Relaxed point defects in Ni31Si12 (P321)

Each is one defect in a periodic cell, named by the atoms that it adds and removes. Nearby atoms may have rearranged, and its site needn't be the most stable one. Unless it was free, the lattice is the bulk crystal's, which may come from another functional.

One interstitial Ni atom (Ni63Si24), relaxed in r2SCAN with the lattice free:
87
Lattice="3.2941 5.7055 0 0 -11.4111 0 0 22.8223 -24.6678" pbc="T T T"
Si 2.099 19.047 -24.654
Si 2.274 22.887 -24.654
Si 2.218 26.521 -24.654
Ni 0.001 15.211 -23.774
Ni 0.877 12.893 -23.477
Ni 1.57 17.129 -23.477
Ni 0.001 19.015 -23.546
Ni 0.85 21.317 -23.477
Ni 2.055 15.051 -22.227
Ni 2.129 19.218 -22.227
Ni 2.407 22.776 -22.227
Si 0.001 11.407 -21.922
Si 0.001 15.211 -21.294
Si 0.001 19.015 -21.335
Ni 0.916 9.583 -20.887
Ni 1.124 13.113 -20.887
Ni 1.257 17.233 -20.887
Ni 0.001 11.407 -19.593
Ni 1.671 15.172 -19.616
Ni 2.426 19.49 -19.616
Ni 2.494 22.383 -19.616
Ni 0.001 7.604 -19.121
Si 1.071 9.619 -18.415
Si 1.015 13.228 -18.415
Si 1.211 17.081 -18.415
Ni 0.001 15.211 -17.546
Ni 1.723 7.596 -17.244
Ni 0.001 11.407 -17.244
Ni 2.427 11.822 -17.244
Ni 2.44 14.805 -17.244
Ni 1.203 5.492 -16.007
Ni 1.228 9.701 -16.007
Ni 0.865 13.324 -16.007
Si 0.001 7.604 -15.686
Si 0.001 3.8 -15.086
Si 0.001 11.407 -14.911
Ni 1.99 7.516 -14.681
Ni 2.225 11.631 -14.681
Ni 2.377 15.076 -14.681
Ni 1.005 5.313 -13.508
Ni 1.483 9.618 -13.508
Ni 0.809 13.586 -13.508
Ni 0.001 7.604 -13.107
Ni 0.001 11.407 -12.523
Si 2.131 3.709 -12.294
Si 2.151 7.706 -12.294
Si 2.309 11.396 -12.294
Ni 0.001 3.8 -11.477
Ni 1.348 1.718 -11.165
Ni 1.131 6.008 -11.165
Ni 0.818 9.38 -11.165
Si 0.001 -0.004 -9.851
Ni 2.015 3.825 -9.938
Ni 2.31 7.749 -9.938
Ni 2.266 11.237 -9.938
Si 0.001 7.604 -9.596
Si 0.001 3.8 -8.984
Ni 1.221 1.707 -8.65
Ni 1.204 5.904 -8.65
Ni 0.872 9.495 -8.65
Ni 0.001 -0.004 -7.485
Ni 1.677 3.805 -7.383
Ni 2.461 8.051 -7.383
Ni 2.452 10.955 -7.383
Ni 0.001 -3.807 -7.116
Si 1.05 -1.835 -6.238
Si 1.063 1.821 -6.238
Si 1.184 5.709 -6.238
Ni 0.001 3.8 -5.33
Ni 0.001 -0.004 -5.152
Ni 2.442 0.439 -5.055
Ni 2.458 3.366 -5.055
Ni 1.691 7.594 -5.055
Ni 1.242 -1.74 -3.806
Ni 0.884 1.939 -3.806
Ni 1.171 5.496 -3.806
Si 0.001 -3.807 -3.487
Si 0.001 -7.611 -2.866
Si 0.001 -0.004 -2.928
Ni 2.045 -3.928 -2.462
Ni 2.168 0.188 -2.462
Ni 2.378 3.729 -2.462
Ni 0.867 -6.18 -1.187
Ni 0.001 -3.807 -1.192
Ni 1.623 -1.871 -1.187
Ni 0.807 2.335 -1.187
Ni 0.001 -0.004 -0.701
